Relaxed structures: Al0.625Ga0.375N/AlN on Al0.3125Ga0.6875N(10−10)

Each layer is strained to the substrate's lattice, and an alloy is one quasirandom cell.

A superlattice of the two layers (Al52Ga12N64), relaxed in r2SCAN:
128
Lattice="10.23 0 0 0 6.314 0 0 0 21.3883" pbc="T T T"
N 0.699 1.579 0.921
Al 3.83 1.578 0.891
N 5.755 1.579 0.906
Ga 8.952 1.578 0.907
N 0.699 4.736 0.921
Al 3.83 4.735 0.891
N 5.755 4.736 0.906
Ga 8.952 4.735 0.907
N 3.197 0 1.738
N 3.197 3.157 1.738
Al 1.287 0 1.8
Al 6.377 0 1.775
N 8.286 0 1.832
Al 1.287 3.157 1.8
Al 6.377 3.157 1.775
N 8.286 3.157 1.832
N 0.66 0 3.594
Ga 3.821 0 3.589
N 5.776 0 3.555
Al 8.973 0 3.588
N 0.66 3.157 3.594
Ga 3.821 3.157 3.589
N 5.776 3.157 3.555
Al 8.973 3.157 3.588
N 8.383 1.579 4.449
N 8.383 4.736 4.449
Al 1.264 1.579 4.486
N 3.168 1.578 4.519
Ga 6.412 1.579 4.486
Al 1.264 4.736 4.486
N 3.168 4.735 4.519
Ga 6.412 4.736 4.486
N 0.705 1.579 6.298
Al 3.823 1.578 6.288
N 5.744 1.579 6.325
Ga 8.967 1.578 6.305
N 0.705 4.736 6.298
Al 3.823 4.735 6.288
N 5.744 4.736 6.325
Ga 8.967 4.735 6.305
N 3.197 0 7.135
N 3.197 3.157 7.135
Al 1.291 0 7.18
Al 6.378 0 7.174
N 8.286 0 7.223
Al 1.291 3.157 7.18
Al 6.378 3.157 7.174
N 8.286 3.157 7.223
N 0.657 0 8.971
Ga 3.818 0 8.985
N 5.778 0 8.952
Al 8.97 0 8.984
N 0.657 3.157 8.971
Ga 3.818 3.157 8.985
N 5.778 3.157 8.952
Al 8.97 3.157 8.984
Al 1.249 1.579 9.867
N 3.157 1.578 9.913
Ga 6.42 1.579 9.878
N 8.397 1.578 9.867
Al 1.249 4.736 9.867
N 3.157 4.735 9.913
Ga 6.42 4.736 9.878
N 8.397 4.735 9.867
N 0.643 1.579 11.669
Al 3.814 1.578 11.678
N 5.742 1.579 11.712
Al 8.954 1.578 11.668
N 0.643 4.736 11.669
Al 3.814 4.735 11.678
N 5.742 4.736 11.712
Al 8.954 4.735 11.668
Al 1.269 0 12.538
N 3.194 0 12.542
N 8.312 0 12.526
Al 1.269 3.157 12.538
N 3.194 3.157 12.542
N 8.312 3.157 12.526
Al 6.382 0 12.555
Al 6.382 3.157 12.555
N 0.638 0 14.327
Al 3.822 0 14.326
N 5.754 0 14.34
Al 8.938 0 14.316
N 0.638 3.157 14.327
Al 3.822 3.157 14.326
N 5.754 3.157 14.34
Al 8.938 3.157 14.316
Al 1.265 1.579 15.195
N 3.196 1.578 15.19
Al 6.381 1.579 15.201
N 8.312 1.578 15.18
Al 1.265 4.736 15.195
N 3.196 4.735 15.19
Al 6.381 4.736 15.201
N 8.312 4.735 15.18
N 0.638 1.579 16.985
Al 3.822 1.578 16.976
N 5.753 1.579 16.988
Al 8.939 1.578 16.967
N 0.638 4.736 16.985
Al 3.822 4.735 16.976
N 5.753 4.736 16.988
Al 8.939 4.735 16.967
N 3.194 0 17.839
N 8.312 0 17.829
N 3.194 3.157 17.839
N 8.312 3.157 17.829
Al 1.265 0 17.852
Al 6.381 0 17.85
Al 1.265 3.157 17.852
Al 6.381 3.157 17.85
N 0.64 0 19.645
Al 3.824 0 19.625
N 5.751 0 19.637
Al 8.94 0 19.614
N 0.64 3.157 19.645
Al 3.824 3.157 19.625
N 5.751 3.157 19.637
Al 8.94 3.157 19.614
Al 1.278 1.579 20.509
N 3.204 1.578 20.489
Al 6.371 1.579 20.501
N 8.296 1.578 20.454
Al 1.278 4.736 20.509
N 3.204 4.735 20.489
Al 6.371 4.736 20.501
N 8.296 4.735 20.454
